Relaxed surfaces of AlGaRu2 (Fm-3m)

Miller indices refer to the conventional cell with roughly a = 6.0 Å. A slab's termination, or an adsorbate's site, needn't be the most stable one. Unless it was free, the lattice is the bulk crystal's, which may come from another functional.

A (110) slab (4 Al, 4 Ga and 8 Ru atoms), relaxed in RPBE:
16
Lattice="4.2901 0 0 0 6.0671 0 0 0 20.8551" pbc="T T F"
Ga 0 3.034 7.127
Al 0 0 7.229
Ru 2.145 1.527 7.267
Ru 2.145 4.54 7.267
Ga 2.145 0 9.364
Ru 0 1.529 9.37
Al 2.145 3.034 9.374
Ru 0 4.538 9.37
Al 0 0 11.481
Ru 2.145 1.505 11.485
Ga 0 3.034 11.491
Ru 2.145 4.562 11.485
Ru 0 1.507 13.588
Al 2.145 3.034 13.626
Ru 0 4.56 13.588
Ga 2.145 0 13.729

A (110) slab with CO added as an adsorbate (8 Al, 1 C, 8 Ga, 1 O and 16 Ru atoms), relaxed in RPBE with the first 16 atoms held:
34
Lattice="4.2901 6.0671 0 -4.2901 6.0671 0 0 0 20.8551" pbc="T T F"
Ga 0 3.034 5.877
Ga 0 9.101 5.877
Al 0 0 5.979
Ru -2.145 4.54 6.017
Ru 2.145 4.54 6.017
Al 0 6.067 5.979
Ru -2.145 7.594 6.017
Ru 2.145 7.594 6.017
Ru 0 1.529 8.12
Al -2.145 3.034 8.124
Al 2.145 3.034 8.124
Ru 0 4.538 8.12
Ga -2.145 6.067 8.114
Ga 2.145 6.067 8.114
Ru 0 7.596 8.12
Ru 0 10.605 8.12
Al 0.001 0.001 10.22
Ru -2.14 4.559 10.245
Ru 2.142 4.558 10.245
Al 0.001 6.068 10.245
Ru -2.149 7.575 10.233
Ru 2.15 7.575 10.233
Ga 0.001 9.092 10.236
Ga 0.001 3.04 10.262
Ru 0.001 1.453 12.324
Ru 0.001 7.602 12.328
Ru 0.001 10.628 12.302
Al -2.131 3.026 12.388
Al 2.134 3.025 12.388
Ru 0.001 4.513 12.538
Ga -2.121 6.063 12.477
Ga 2.124 6.063 12.477
C 0.001 4.414 14.417
O 0 4.348 15.582

A (110) slab with CO added as an adsorbate (8 Al, 1 C, 8 Ga, 1 O and 16 Ru atoms), relaxed in RPBE with the first 16 atoms held:
34
Lattice="4.2901 6.0671 0 -4.2901 6.0671 0 0 0 20.8551" pbc="T T F"
Ga 0 3.034 5.877
Ga 0 9.101 5.877
Al 0 0 5.979
Ru -2.145 4.54 6.017
Ru 2.145 4.54 6.017
Al 0 6.067 5.979
Ru -2.145 7.594 6.017
Ru 2.145 7.594 6.017
Ru 0 1.529 8.12
Al -2.145 3.034 8.124
Al 2.145 3.034 8.124
Ru 0 4.538 8.12
Ga -2.145 6.067 8.114
Ga 2.145 6.067 8.114
Ru 0 7.596 8.12
Ru 0 10.605 8.12
Ru -2.129 4.557 10.236
Ru 2.134 4.558 10.236
Al 0.003 6.08 10.209
Ru -2.156 7.576 10.236
Ru 2.161 7.576 10.236
Al 0.003 12.121 10.209
Ga 0.003 3.033 10.281
Ga 0.003 9.1 10.257
Ru 0.005 7.509 12.333
Al -2.056 9.1 12.341
Al 2.067 9.1 12.343
Ru 0.005 10.69 12.333
Ru 0.006 1.547 12.45
Ru 0.006 4.519 12.451
Ga -2.139 6.067 12.491
Ga 2.151 6.066 12.491
C 0.022 3.034 13.849
O 0.033 3.032 15.046
